Relaxed structures from a DFT study of an adlayer of CH3C on Al/Rh-terminated RhAl(110)

They can include metastable forms and reference structures, such as a clean host or a free molecule. Learned potentials proposed many of the starting structures, and made any amorphous part.

A slab (Al32C2H3Rh32), relaxed in rev-vdW-DF2 with the first 32 atoms held:
69
Lattice="10.3569 0 0 -3.4523 9.7646 0 0 0 22.5" pbc="T T F"
Rh 0.863 1.221 6
Al 3.452 1.221 6
Rh 6.042 1.221 6
Al 8.631 1.221 6
Al 0 3.662 6
Rh 2.589 3.662 6
Al 5.178 3.662 6
Rh 7.768 3.662 6
Rh -0.863 6.103 6
Al 1.726 6.103 6
Rh 4.315 6.103 6
Al 6.905 6.103 6
Al -1.726 8.544 6
Rh 0.863 8.544 6
Al 3.452 8.544 6
Rh 6.042 8.544 6
Al 0 0 8.114
Rh 2.589 0 8.114
Al 5.178 0 8.114
Rh 7.768 0 8.114
Rh -0.863 2.441 8.114
Al 1.726 2.441 8.114
Rh 4.315 2.441 8.114
Al 6.905 2.441 8.114
Al -1.726 4.882 8.114
Rh 0.863 4.882 8.114
Al 3.452 4.882 8.114
Rh 6.042 4.882 8.114
Rh -2.589 7.324 8.114
Al 0 7.324 8.114
Rh 2.589 7.324 8.114
Al 5.179 7.324 8.114
Rh 0.856 1.225 10.187
Al 3.452 1.22 10.242
Rh 6.048 1.216 10.186
Al -0.011 3.645 10.23
Rh 2.565 3.672 10.202
Al 5.183 3.659 10.245
Rh 7.774 3.657 10.186
Rh -0.844 6.084 10.204
Al 1.727 6.103 10.242
Rh 4.298 6.123 10.202
Al 6.905 6.103 10.242
Al -1.73 8.547 10.247
Rh 0.887 8.533 10.204
Rh 6.035 8.549 10.187
Al 3.464 8.56 10.23
Al 8.631 1.221 10.261
Rh 2.579 0.024 12.246
Rh 4.324 2.419 12.245
Rh 6.065 4.881 12.245
Rh 7.741 7.325 12.246
Rh -0.836 2.48 12.261
Rh 4.288 9.727 12.261
Al 10.352 0.003 12.423
Al 6.908 2.439 12.424
Al 3.551 4.812 12.418
Rh 0.925 4.97 12.378
Rh 2.527 7.236 12.378
Al -0.102 7.395 12.428
Al 1.741 2.466 12.481
Al -1.713 4.903 12.477
Al 5.16 7.301 12.481
Al 1.711 9.745 12.477
C 1.711 6.113 13.765
C 1.73 6.097 15.243
H 2.612 5.514 15.573
H 0.837 5.607 15.661
H 1.835 7.111 15.662

A slab (Al32C2H3Rh32), relaxed in rev-vdW-DF2 with the first 32 atoms held:
69
Lattice="10.3569 0 0 -3.4523 9.7646 0 0 0 22.5" pbc="T T F"
Rh 0.863 1.221 6
Al 3.452 1.221 6
Rh 6.042 1.221 6
Al 8.631 1.221 6
Al 0 3.662 6
Rh 2.589 3.662 6
Al 5.178 3.662 6
Rh 7.768 3.662 6
Rh -0.863 6.103 6
Al 1.726 6.103 6
Rh 4.315 6.103 6
Al 6.905 6.103 6
Al -1.726 8.544 6
Rh 0.863 8.544 6
Al 3.452 8.544 6
Rh 6.042 8.544 6
Al 0 0 8.114
Rh 2.589 0 8.114
Al 5.178 0 8.114
Rh 7.768 0 8.114
Rh -0.863 2.441 8.114
Al 1.726 2.441 8.114
Rh 4.315 2.441 8.114
Al 6.905 2.441 8.114
Al -1.726 4.882 8.114
Rh 0.863 4.882 8.114
Al 3.452 4.882 8.114
Rh 6.042 4.882 8.114
Rh -2.589 7.324 8.114
Al 0 7.324 8.114
Rh 2.589 7.324 8.114
Al 5.179 7.324 8.114
Rh 0.856 1.226 10.187
Al 3.452 1.22 10.242
Rh 6.048 1.216 10.186
Al -0.012 3.645 10.23
Rh 2.565 3.672 10.202
Al 5.183 3.659 10.245
Rh 7.774 3.657 10.186
Rh -0.844 6.084 10.204
Al 1.727 6.103 10.242
Rh 4.298 6.123 10.203
Al 6.905 6.103 10.242
Al -1.73 8.547 10.246
Rh 0.888 8.533 10.205
Rh 6.035 8.549 10.187
Al 3.464 8.56 10.23
Al 8.631 1.221 10.261
Rh 2.579 0.025 12.246
Rh 4.324 2.419 12.245
Rh 6.066 4.881 12.245
Rh 7.742 7.325 12.246
Rh -0.837 2.479 12.261
Rh 4.287 9.726 12.26
Al 10.352 0.003 12.423
Al 6.908 2.438 12.423
Al 3.551 4.812 12.418
Rh 0.924 4.969 12.376
Rh 2.527 7.235 12.38
Al -0.102 7.395 12.428
Al 1.741 2.466 12.481
Al -1.712 4.903 12.477
Al 5.161 7.302 12.481
Al 1.711 9.746 12.477
C 1.713 6.11 13.765
C 1.73 6.098 15.243
H 2.454 5.33 15.58
H 0.748 5.809 15.653
H 2.043 7.066 15.665

A slab (Al32C2H3Rh32), relaxed in rev-vdW-DF2 with the first 32 atoms held:
69
Lattice="10.3569 0 0 -3.4523 9.7646 0 0 0 22.5" pbc="T T F"
Rh 0.863 1.221 6
Al 3.452 1.221 6
Rh 6.042 1.221 6
Al 8.631 1.221 6
Al 0 3.662 6
Rh 2.589 3.662 6
Al 5.178 3.662 6
Rh 7.768 3.662 6
Rh -0.863 6.103 6
Al 1.726 6.103 6
Rh 4.315 6.103 6
Al 6.905 6.103 6
Al -1.726 8.544 6
Rh 0.863 8.544 6
Al 3.452 8.544 6
Rh 6.042 8.544 6
Al 0 0 8.114
Rh 2.589 0 8.114
Al 5.178 0 8.114
Rh 7.768 0 8.114
Rh -0.863 2.441 8.114
Al 1.726 2.441 8.114
Rh 4.315 2.441 8.114
Al 6.905 2.441 8.114
Al -1.726 4.882 8.114
Rh 0.863 4.882 8.114
Al 3.452 4.882 8.114
Rh 6.042 4.882 8.114
Rh -2.589 7.324 8.114
Al 0 7.324 8.114
Rh 2.589 7.324 8.114
Al 5.179 7.324 8.114
Rh 0.86 1.216 10.192
Rh 6.017 1.238 10.211
Al 8.621 1.218 10.239
Rh 2.589 3.661 10.16
Rh 7.768 3.662 10.183
Rh -0.838 6.085 10.211
Rh 4.319 6.108 10.19
Al 6.914 6.106 10.239
Al -1.725 8.534 10.239
Rh 0.863 8.544 10.183
Rh 6.042 8.544 10.189
Al 3.452 8.554 10.239
Al 3.445 1.228 10.264
Al 0.01 3.657 10.264
Al 5.17 3.666 10.262
Al 1.733 6.096 10.262
Rh 7.75 0.012 12.248
Rh 9.447 2.428 12.243
Rh 6.086 4.895 12.244
Rh -2.572 7.311 12.249
Rh 2.587 7.369 12.244
Rh -0.859 9.716 12.244
Rh 4.256 2.488 12.292
Rh 0.928 4.841 12.293
Al 5.164 0.037 12.437
Al 1.617 2.285 12.437
Al 6.864 2.443 12.44
Al -1.685 4.881 12.438
Al 3.558 5.031 12.425
Al 0.016 7.285 12.44
Al 5.199 7.353 12.441
Al 6.882 9.733 12.44
C 2.586 3.659 13.483
C 2.599 3.679 15.006
H 3.084 2.775 15.408
H 1.574 3.71 15.412
H 3.139 4.55 15.414

A slab (Al32C4H6Rh32), relaxed in rev-vdW-DF2 with the first 32 atoms held:
74
Lattice="10.3569 0 0 -3.4523 9.7646 0 0 0 22.5" pbc="T T F"
Rh 0.863 1.221 6
Al 3.452 1.221 6
Rh 6.042 1.221 6
Al 8.631 1.221 6
Al 0 3.662 6
Rh 2.589 3.662 6
Al 5.178 3.662 6
Rh 7.768 3.662 6
Rh -0.863 6.103 6
Al 1.726 6.103 6
Rh 4.315 6.103 6
Al 6.905 6.103 6
Al -1.726 8.544 6
Rh 0.863 8.544 6
Al 3.452 8.544 6
Rh 6.042 8.544 6
Al 0 0 8.114
Rh 2.589 0 8.114
Al 5.178 0 8.114
Rh 7.768 0 8.114
Rh -0.863 2.441 8.114
Al 1.726 2.441 8.114
Rh 4.315 2.441 8.114
Al 6.905 2.441 8.114
Al -1.726 4.882 8.114
Rh 0.863 4.882 8.114
Al 3.452 4.882 8.114
Rh 6.042 4.882 8.114
Rh -2.589 7.324 8.114
Al 0 7.324 8.114
Rh 2.589 7.324 8.114
Al 5.179 7.324 8.114
Rh 0.861 1.218 10.18
Rh 6.053 1.225 10.204
Al 8.638 1.224 10.223
Rh 2.591 3.664 10.18
Al 5.172 3.659 10.223
Rh 7.756 3.657 10.204
Rh -0.863 6.115 10.204
Al 1.725 6.095 10.223
Rh 4.326 6.117 10.23
Al 6.917 6.094 10.237
Rh 0.863 8.532 10.204
Rh 6.031 8.53 10.23
Al -1.725 8.552 10.223
Al 3.44 8.553 10.237
Al 3.447 1.224 10.256
Al 0.005 3.658 10.256
Rh 9.484 2.38 12.252
Rh 4.326 2.502 12.252
Rh 0.917 4.912 12.252
Rh 6.155 4.894 12.342
Rh 7.794 7.214 12.341
Rh 2.563 7.434 12.341
Rh -0.917 9.735 12.252
Rh 4.203 9.753 12.342
Al 5.066 0.08 12.42
Al 1.726 2.441 12.402
Al -1.614 4.803 12.42
Al 3.474 4.913 12.426
Al 5.178 7.324 12.421
Al 6.884 9.734 12.425
Al 6.905 2.441 12.532
Al 0 7.324 12.531
C 6.477 6.405 13.681
C 3.879 8.242 13.682
C 6.666 6.273 15.147
C 3.691 8.376 15.147
H 7.562 5.665 15.377
H 2.797 8.985 15.378
H 5.801 5.776 15.619
H 6.808 7.259 15.624
H 3.548 7.39 15.625
H 4.558 8.872 15.619

A slab (Al32C4H6Rh32), relaxed in rev-vdW-DF2 with the first 32 atoms held:
74
Lattice="10.3569 0 0 -3.4523 9.7646 0 0 0 22.5" pbc="T T F"
Rh 0.863 1.221 6
Al 3.452 1.221 6
Rh 6.042 1.221 6
Al 8.631 1.221 6
Al 0 3.662 6
Rh 2.589 3.662 6
Al 5.178 3.662 6
Rh 7.768 3.662 6
Rh -0.863 6.103 6
Al 1.726 6.103 6
Rh 4.315 6.103 6
Al 6.905 6.103 6
Al -1.726 8.544 6
Rh 0.863 8.544 6
Al 3.452 8.544 6
Rh 6.042 8.544 6
Al 0 0 8.114
Rh 2.589 0 8.114
Al 5.178 0 8.114
Rh 7.768 0 8.114
Rh -0.863 2.441 8.114
Al 1.726 2.441 8.114
Rh 4.315 2.441 8.114
Al 6.905 2.441 8.114
Al -1.726 4.882 8.114
Rh 0.863 4.882 8.114
Al 3.452 4.882 8.114
Rh 6.042 4.882 8.114
Rh -2.589 7.324 8.114
Al 0 7.324 8.114
Rh 2.589 7.324 8.114
Al 5.179 7.324 8.114
Rh 0.881 1.199 10.209
Al 3.451 1.222 10.229
Rh 6.021 1.242 10.212
Al -0.017 3.639 10.224
Rh 2.59 3.664 10.215
Al 5.195 3.685 10.226
Rh 7.768 3.662 10.187
Rh -0.845 6.081 10.209
Al 1.725 6.104 10.23
Rh 4.295 6.125 10.212
Al -1.743 8.521 10.224
Rh 0.864 8.546 10.216
Rh 6.042 8.544 10.187
Al 3.468 8.567 10.226
Al 8.63 1.22 10.253
Al 6.904 6.102 10.253
Rh -0.87 2.47 12.255
Rh 6.051 4.851 12.256
Rh -2.596 7.352 12.255
Rh 4.325 9.734 12.256
Rh 2.652 0.092 12.369
Rh 4.248 2.346 12.373
Al 1.63 2.514 12.421
Al 3.551 4.805 12.433
Rh 0.926 4.974 12.368
Rh 2.522 7.227 12.375
Al -0.096 7.396 12.422
Al 1.825 9.688 12.434
Al 0.011 0.017 12.462
Al 6.899 2.425 12.457
Al -1.715 4.9 12.462
Al 5.173 7.307 12.458
C 3.479 1.201 13.765
C 1.749 6.084 13.765
C 3.464 1.208 15.246
C 1.738 6.086 15.246
H 3.584 0.187 15.647
H 2.475 1.566 15.589
H 1.937 5.074 15.639
H 0.726 6.364 15.597
H 4.237 1.867 15.67
H 2.464 6.796 15.672

A slab (Al32C4H6Rh32), relaxed in rev-vdW-DF2 with the first 32 atoms held:
74
Lattice="10.3569 0 0 -3.4523 9.7646 0 0 0 22.5" pbc="T T F"
Rh 0.863 1.221 6
Al 3.452 1.221 6
Rh 6.042 1.221 6
Al 8.631 1.221 6
Al 0 3.662 6
Rh 2.589 3.662 6
Al 5.178 3.662 6
Rh 7.768 3.662 6
Rh -0.863 6.103 6
Al 1.726 6.103 6
Rh 4.315 6.103 6
Al 6.905 6.103 6
Al -1.726 8.544 6
Rh 0.863 8.544 6
Al 3.452 8.544 6
Rh 6.042 8.544 6
Al 0 0 8.114
Rh 2.589 0 8.114
Al 5.178 0 8.114
Rh 7.768 0 8.114
Rh -0.863 2.441 8.114
Al 1.726 2.441 8.114
Rh 4.315 2.441 8.114
Al 6.905 2.441 8.114
Al -1.726 4.882 8.114
Rh 0.863 4.882 8.114
Al 3.452 4.882 8.114
Rh 6.042 4.882 8.114
Rh -2.589 7.324 8.114
Al 0 7.324 8.114
Rh 2.589 7.324 8.114
Al 5.179 7.324 8.114
Rh 0.865 1.21 10.202
Al 3.448 1.212 10.235
Rh 6.026 1.218 10.218
Al 8.63 1.223 10.243
Al -0.01 3.656 10.222
Rh 2.589 3.662 10.204
Al 5.188 3.667 10.223
Rh 7.768 3.662 10.181
Rh -0.847 6.105 10.218
Al 1.73 6.111 10.235
Rh 4.313 6.113 10.202
Al 6.905 6.101 10.243
Al -1.737 8.532 10.222
Rh 6.042 8.544 10.175
Al 3.464 8.556 10.222
Rh 0.863 8.544 10.258
Rh -0.867 2.494 12.247
Rh 6.045 4.829 12.247
Rh 7.736 7.354 12.237
Rh 4.347 9.734 12.237
Rh 2.553 0.114 12.332
Rh 4.22 2.385 12.322
Rh 0.959 4.939 12.322
Rh 2.625 7.21 12.332
Al 6.906 2.413 12.426
Al -1.727 4.911 12.427
Al -0.006 0.026 12.462
Al 1.646 2.522 12.466
Al 3.532 4.801 12.466
Al 5.184 7.297 12.462
Al -0.135 7.412 12.491
Al 1.86 9.676 12.492
C 3.944 0.835 13.652
C 1.233 6.49 13.651
C 3.715 0.986 15.113
C 1.462 6.336 15.112
H 2.84 1.631 15.322
H 2.343 5.701 15.322
H 3.523 0.009 15.59
H 4.59 1.445 15.607
H 0.591 5.868 15.604
H 1.643 7.315 15.591

A slab (Al32C4H6Rh32), relaxed in rev-vdW-DF2 with the first 32 atoms held:
74
Lattice="10.3569 0 0 -3.4523 9.7646 0 0 0 22.5" pbc="T T F"
Rh 0.863 1.221 6
Al 3.452 1.221 6
Rh 6.042 1.221 6
Al 8.631 1.221 6
Al 0 3.662 6
Rh 2.589 3.662 6
Al 5.178 3.662 6
Rh 7.768 3.662 6
Rh -0.863 6.103 6
Al 1.726 6.103 6
Rh 4.315 6.103 6
Al 6.905 6.103 6
Al -1.726 8.544 6
Rh 0.863 8.544 6
Al 3.452 8.544 6
Rh 6.042 8.544 6
Al 0 0 8.114
Rh 2.589 0 8.114
Al 5.178 0 8.114
Rh 7.768 0 8.114
Rh -0.863 2.441 8.114
Al 1.726 2.441 8.114
Rh 4.315 2.441 8.114
Al 6.905 2.441 8.114
Al -1.726 4.882 8.114
Rh 0.863 4.882 8.114
Al 3.452 4.882 8.114
Rh 6.042 4.882 8.114
Rh -2.589 7.324 8.114
Al 0 7.324 8.114
Rh 2.589 7.324 8.114
Al 5.179 7.324 8.114
Rh 0.887 1.191 10.215
Al 8.631 1.221 10.23
Rh 6.018 1.251 10.214
Rh 2.589 3.661 10.156
Al 5.169 3.683 10.249
Rh 7.767 3.662 10.187
Rh -0.839 6.073 10.215
Rh 4.291 6.133 10.214
Al 6.904 6.103 10.23
Rh 0.863 8.544 10.156
Rh 6.041 8.544 10.187
Al 3.443 8.565 10.249
Al 3.452 1.221 10.275
Al 0.01 3.642 10.251
Al 1.726 6.104 10.275
Al -1.716 8.524 10.251
Rh 7.786 0.029 12.24
Rh 9.472 2.413 12.24
Rh 6.06 4.911 12.24
Rh 7.746 7.295 12.241
Rh 4.243 2.551 12.284
Rh 0.939 4.779 12.284
Rh 2.517 7.432 12.284
Rh -0.788 9.661 12.284
Al 5.267 0.209 12.438
Al 1.632 2.227 12.448
Al 6.89 2.485 12.442
Al 8.643 4.838 12.439
Al 3.541 5.091 12.438
Al -0.094 7.109 12.448
Al 5.163 7.367 12.442
Al 6.917 9.72 12.439
C 2.587 3.659 13.445
C 0.863 8.541 13.445
C 2.601 3.671 14.973
C 0.876 8.551 14.973
H 3.044 2.744 15.374
H 1.579 3.748 15.376
H 3.182 4.513 15.384
H 1.204 7.58 15.378
H -0.131 8.752 15.371
H 1.552 9.32 15.384

A slab (Al32C8H12Rh32), relaxed in rev-vdW-DF2 with the first 32 atoms held:
84
Lattice="10.3569 0 0 -3.4523 9.7646 0 0 0 22.5" pbc="T T F"
Rh 0.863 1.221 6
Al 3.452 1.221 6
Rh 6.042 1.221 6
Al 8.631 1.221 6
Al 0 3.662 6
Rh 2.589 3.662 6
Al 5.178 3.662 6
Rh 7.768 3.662 6
Rh -0.863 6.103 6
Al 1.726 6.103 6
Rh 4.315 6.103 6
Al 6.905 6.103 6
Al -1.726 8.544 6
Rh 0.863 8.544 6
Al 3.452 8.544 6
Rh 6.042 8.544 6
Al 0 0 8.114
Rh 2.589 0 8.114
Al 5.178 0 8.114
Rh 7.768 0 8.114
Rh -0.863 2.441 8.114
Al 1.726 2.441 8.114
Rh 4.315 2.441 8.114
Al 6.905 2.441 8.114
Al -1.726 4.882 8.114
Rh 0.863 4.882 8.114
Al 3.452 4.882 8.114
Rh 6.042 4.882 8.114
Rh -2.589 7.324 8.114
Al 0 7.324 8.114
Rh 2.589 7.324 8.114
Al 5.179 7.324 8.114
Rh 7.768 3.663 10.149
Rh 6.042 8.544 10.147
Rh 0.843 1.236 10.214
Al 3.453 1.218 10.227
Rh 6.054 1.183 10.236
Al 5.196 3.645 10.228
Al -0.019 3.677 10.229
Rh 2.59 3.661 10.196
Rh -0.876 6.14 10.237
Al 1.726 6.106 10.226
Rh 4.336 6.087 10.213
Al 3.47 8.527 10.232
Al -1.745 8.56 10.233
Al 8.63 1.22 10.266
Al 6.906 6.103 10.267
Rh 0.863 8.544 10.251
Rh 2.58 0.155 12.318
Rh 4.217 2.388 12.312
Rh 9.431 2.563 12.271
Rh 6.099 4.753 12.271
Rh 0.964 4.934 12.308
Rh 2.6 7.169 12.318
Rh 7.676 7.443 12.273
Rh 4.404 9.641 12.274
Al 6.837 2.245 12.403
Al -1.651 5.085 12.413
Al 0.086 0.242 12.462
Al 1.641 2.549 12.451
Al 3.538 4.775 12.453
Al 5.096 7.086 12.454
Al -0.157 7.469 12.468
Al 1.886 9.621 12.472
C 7.771 3.667 13.445
C 6.04 8.548 13.418
C 4.037 0.803 13.636
C 1.139 6.518 13.635
C 6.032 8.543 14.948
C 7.76 3.653 14.969
C 3.794 0.952 15.098
C 1.374 6.366 15.097
H 2.938 1.621 15.308
H 2.226 5.693 15.31
H 7.026 8.27 15.34
H 7.235 2.776 15.384
H 8.789 3.634 15.369
H 7.266 4.554 15.372
H 5.307 7.822 15.364
H 5.776 9.536 15.357
H 4.678 1.379 15.605
H 0.486 5.943 15.6
H 1.597 7.34 15.569
H 0.122 9.741 15.568

A slab (Al32C8H12Rh32), relaxed in rev-vdW-DF2 with the first 32 atoms held:
84
Lattice="10.3569 0 0 -3.4523 9.7646 0 0 0 22.5" pbc="T T F"
Rh 0.863 1.221 6
Al 3.452 1.221 6
Rh 6.042 1.221 6
Al 8.631 1.221 6
Al 0 3.662 6
Rh 2.589 3.662 6
Al 5.178 3.662 6
Rh 7.768 3.662 6
Rh -0.863 6.103 6
Al 1.726 6.103 6
Rh 4.315 6.103 6
Al 6.905 6.103 6
Al -1.726 8.544 6
Rh 0.863 8.544 6
Al 3.452 8.544 6
Rh 6.042 8.544 6
Al 0 0 8.114
Rh 2.589 0 8.114
Al 5.178 0 8.114
Rh 7.768 0 8.114
Rh -0.863 2.441 8.114
Al 1.726 2.441 8.114
Rh 4.315 2.441 8.114
Al 6.905 2.441 8.114
Al -1.726 4.882 8.114
Rh 0.863 4.882 8.114
Al 3.452 4.882 8.114
Rh 6.042 4.882 8.114
Rh -2.589 7.324 8.114
Al 0 7.324 8.114
Rh 2.589 7.324 8.114
Al 5.179 7.324 8.114
Rh 0.863 1.222 10.23
Al 3.451 1.247 10.224
Rh 6.042 1.22 10.228
Al 8.63 1.245 10.22
Rh 2.588 3.662 10.159
Rh 7.768 3.662 10.159
Rh -0.862 6.102 10.23
Al 1.728 6.078 10.222
Rh 4.316 6.101 10.227
Al 6.906 6.077 10.222
Al -1.726 8.544 10.217
Rh 0.864 8.545 10.218
Al 3.453 8.543 10.219
Rh 6.041 8.544 10.214
Al 0 3.662 10.275
Al 5.178 3.662 10.271
Rh 9.371 2.448 12.277
Rh 4.198 2.458 12.279
Rh 0.988 4.874 12.279
Rh 6.159 4.867 12.278
Al 5.047 0.066 12.412
Al 10.223 0.059 12.405
Al 6.743 2.303 12.44
Al 0.133 7.262 12.41
Al 5.312 7.26 12.407
Rh -2.517 7.43 12.353
Rh 2.665 7.43 12.358
Rh -0.936 9.655 12.358
Rh 4.242 9.656 12.359
Al 1.558 2.288 12.457
Al -1.559 5.03 12.454
Al 3.616 5.028 12.451
C 2.584 3.656 13.447
C 7.769 3.669 13.45
C -1.724 8.543 13.762
C 3.436 8.557 13.764
C 7.747 3.65 14.977
C 2.599 3.673 14.975
C 3.461 8.546 15.245
C -1.751 8.559 15.243
H 2.953 2.706 15.373
H 6.974 2.975 15.386
H 8.719 3.323 15.382
H 1.589 3.846 15.381
H 3.259 4.456 15.389
H 7.542 4.655 15.384
H 4.209 7.799 15.576
H -2.755 8.883 15.576
H -1.592 7.547 15.655
H 2.49 8.227 15.661
H -1.01 9.253 15.672
H 3.747 9.522 15.669

A slab (Al32C8H12Rh32), relaxed in rev-vdW-DF2 with the first 32 atoms held:
84
Lattice="10.3569 0 0 -3.4523 9.7646 0 0 0 22.5" pbc="T T F"
Rh 0.863 1.221 6
Al 3.452 1.221 6
Rh 6.042 1.221 6
Al 8.631 1.221 6
Al 0 3.662 6
Rh 2.589 3.662 6
Al 5.178 3.662 6
Rh 7.768 3.662 6
Rh -0.863 6.103 6
Al 1.726 6.103 6
Rh 4.315 6.103 6
Al 6.905 6.103 6
Al -1.726 8.544 6
Rh 0.863 8.544 6
Al 3.452 8.544 6
Rh 6.042 8.544 6
Al 0 0 8.114
Rh 2.589 0 8.114
Al 5.178 0 8.114
Rh 7.768 0 8.114
Rh -0.863 2.441 8.114
Al 1.726 2.441 8.114
Rh 4.315 2.441 8.114
Al 6.905 2.441 8.114
Al -1.726 4.882 8.114
Rh 0.863 4.882 8.114
Al 3.452 4.882 8.114
Rh 6.042 4.882 8.114
Rh -2.589 7.324 8.114
Al 0 7.324 8.114
Rh 2.589 7.324 8.114
Al 5.179 7.324 8.114
Rh 0.86 1.225 10.184
Al 8.633 1.211 10.213
Rh 7.765 3.638 10.225
Al 0.019 3.659 10.248
Rh 2.589 3.671 10.151
Al 5.16 3.663 10.245
Rh -0.834 6.094 10.222
Rh 4.323 6.125 10.216
Al 6.936 6.095 10.222
Al -1.717 8.54 10.212
Rh 0.875 8.527 10.193
Rh 6.015 8.528 10.238
Al 3.437 8.561 10.212
Al 3.445 1.222 10.25
Rh 6.054 1.238 10.258
Al 1.731 6.091 10.259
Rh -0.878 9.68 12.239
Rh 9.455 2.255 12.312
Rh 4.202 2.496 12.279
Rh 0.934 4.809 12.292
Rh 6.19 4.951 12.302
Rh -2.505 7.194 12.345
Rh 2.614 7.516 12.318
Rh 7.782 0.014 12.446
Al 5.079 0.105 12.406
Al -1.592 4.77 12.398
Al 3.553 5.038 12.367
Al 5.22 7.348 12.42
Al -3.379 9.644 12.395
Al 1.613 2.256 12.455
Al 6.711 2.533 12.534
Al 0.05 7.27 12.483
C 2.588 3.688 13.448
C 8.063 1.646 13.704
C 6.489 6.441 13.685
C 3.951 8.195 13.732
C 2.601 3.69 14.972
C 6.673 6.278 15.148
C 8.309 1.657 15.17
C 3.739 8.191 15.199
H 2.089 2.812 15.405
H 3.634 3.685 15.36
H 2.099 4.589 15.369
H 7.598 5.714 15.372
H 9.168 1.019 15.452
H 8.534 2.679 15.523
H 2.874 8.818 15.483
H 5.83 5.726 15.601
H 3.536 7.169 15.566
H 7.427 1.3 15.732
H 6.758 7.256 15.655
H 4.62 8.576 15.742

A slab (Al32C8H12Rh32), relaxed in rev-vdW-DF2 with the first 32 atoms held:
84
Lattice="10.3569 0 0 -3.4523 9.7646 0 0 0 22.5" pbc="T T F"
Rh 0.863 1.221 6
Al 3.452 1.221 6
Rh 6.042 1.221 6
Al 8.631 1.221 6
Al 0 3.662 6
Rh 2.589 3.662 6
Al 5.178 3.662 6
Rh 7.768 3.662 6
Rh -0.863 6.103 6
Al 1.726 6.103 6
Rh 4.315 6.103 6
Al 6.905 6.103 6
Al -1.726 8.544 6
Rh 0.863 8.544 6
Al 3.452 8.544 6
Rh 6.042 8.544 6
Al 0 0 8.114
Rh 2.589 0 8.114
Al 5.178 0 8.114
Rh 7.768 0 8.114
Rh -0.863 2.441 8.114
Al 1.726 2.441 8.114
Rh 4.315 2.441 8.114
Al 6.905 2.441 8.114
Al -1.726 4.882 8.114
Rh 0.863 4.882 8.114
Al 3.452 4.882 8.114
Rh 6.042 4.882 8.114
Rh -2.589 7.324 8.114
Al 0 7.324 8.114
Rh 2.589 7.324 8.114
Al 5.179 7.324 8.114
Rh 0.845 1.206 10.216
Al 3.445 1.238 10.245
Al 8.61 1.229 10.212
Rh 2.58 3.658 10.151
Rh 7.787 3.656 10.193
Rh -0.846 6.079 10.222
Al 1.736 6.086 10.248
Rh 4.31 6.104 10.184
Al 6.912 6.096 10.212
Al -1.708 8.517 10.222
Al 3.462 8.545 10.213
Rh 0.885 8.554 10.225
Rh 6.047 8.574 10.238
Rh 6.029 1.204 10.258
Al 0.013 3.661 10.259
Al 5.175 3.668 10.25
Rh 6.116 4.925 12.239
Rh 9.32 2.354 12.318
Rh 4.226 2.53 12.279
Rh 0.956 4.84 12.292
Rh -2.439 7.287 12.345
Rh 2.752 7.422 12.312
Rh -0.879 9.602 12.302
Al 1.613 2.294 12.367
Al 6.772 2.5 12.406
Al 0.151 7.235 12.398
Al 5.317 7.295 12.395
Rh 4.307 9.746 12.446
Al 6.895 9.717 12.42
Al 5.027 0.152 12.534
Al -1.659 4.853 12.483
Al 3.589 5.051 12.455
C 2.563 3.655 13.448
C 9.126 0.867 13.732
C -2.183 8.824 13.685
C 2.861 8.938 13.704
C 2.565 3.643 14.972
C -1.967 8.706 15.148
C 9.059 1.068 15.199
C 2.933 8.703 15.171
H 2.926 2.674 15.36
H 1.547 3.802 15.368
H 3.21 4.426 15.406
H -1.126 8.024 15.373
H 8.178 1.675 15.483
H 3.821 8.107 15.453
H 2.044 8.151 15.524
H -0.403 1.6 15.567
H -1.73 9.686 15.6
H 8.99 0.109 15.742
H -2.86 8.298 15.656
H 2.976 9.655 15.731

A slab (Al32C10H15Rh32), relaxed in rev-vdW-DF2 with the first 32 atoms held:
89
Lattice="10.3569 0 0 -3.4523 9.7646 0 0 0 22.5" pbc="T T F"
Rh 0.863 1.221 6
Al 3.452 1.221 6
Rh 6.042 1.221 6
Al 8.631 1.221 6
Al 0 3.662 6
Rh 2.589 3.662 6
Al 5.178 3.662 6
Rh 7.768 3.662 6
Rh -0.863 6.103 6
Al 1.726 6.103 6
Rh 4.315 6.103 6
Al 6.905 6.103 6
Al -1.726 8.544 6
Rh 0.863 8.544 6
Al 3.452 8.544 6
Rh 6.042 8.544 6
Al 0 0 8.114
Rh 2.589 0 8.114
Al 5.178 0 8.114
Rh 7.768 0 8.114
Rh -0.863 2.441 8.114
Al 1.726 2.441 8.114
Rh 4.315 2.441 8.114
Al 6.905 2.441 8.114
Al -1.726 4.882 8.114
Rh 0.863 4.882 8.114
Al 3.452 4.882 8.114
Rh 6.042 4.882 8.114
Rh -2.589 7.324 8.114
Al 0 7.324 8.114
Rh 2.589 7.324 8.114
Al 5.179 7.324 8.114
Rh 6.041 8.544 10.145
Rh 0.871 1.232 10.206
Al 3.466 1.213 10.206
Al 8.64 1.213 10.241
Al 5.184 3.646 10.215
Al -0.006 3.678 10.215
Rh 7.768 3.662 10.186
Al 1.712 6.111 10.205
Rh 4.308 6.093 10.208
Al 6.894 6.111 10.243
Al -1.747 8.545 10.241
Rh 0.863 8.544 10.244
Al 3.474 8.543 10.243
Rh 6.04 1.197 10.254
Rh 2.589 3.662 10.261
Rh -0.862 6.126 10.254
Rh 2.66 0.143 12.293
Rh -0.835 2.643 12.309
Rh 6.014 4.679 12.307
Rh 2.515 7.181 12.294
Rh 7.631 7.384 12.279
Rh 4.457 9.712 12.278
Al 0.129 0.18 12.407
Al 7.032 2.341 12.426
Rh 4.375 2.385 12.449
Al 1.792 2.456 12.439
Rh 0.8 4.938 12.449
Al 3.382 4.866 12.436
Al 8.502 4.984 12.426
Al 5.045 7.135 12.417
Al -0.226 7.424 12.486
Al 1.952 9.666 12.485
C 6.041 8.537 13.425
C 4.042 0.719 13.691
C 0.547 3.324 13.715
C 4.629 4.005 13.713
C 1.135 6.605 13.691
C 6.056 8.55 14.951
C 3.799 0.71 15.159
C 0.303 3.34 15.18
C 4.867 3.994 15.18
C 1.378 6.615 15.159
H 2.973 1.386 15.445
H 2.205 5.939 15.447
H 6.337 7.563 15.355
H 5.06 8.805 15.352
H 6.774 9.282 15.363
H 5.746 3.38 15.457
H -0.571 3.962 15.453
H 1.654 7.627 15.504
H 0.07 9.463 15.505
H 0.108 2.321 15.559
H 5.05 5.016 15.558
H 4.699 1.024 15.72
H 3.996 3.588 15.727
H 1.176 3.738 15.73
H 0.478 6.301 15.72
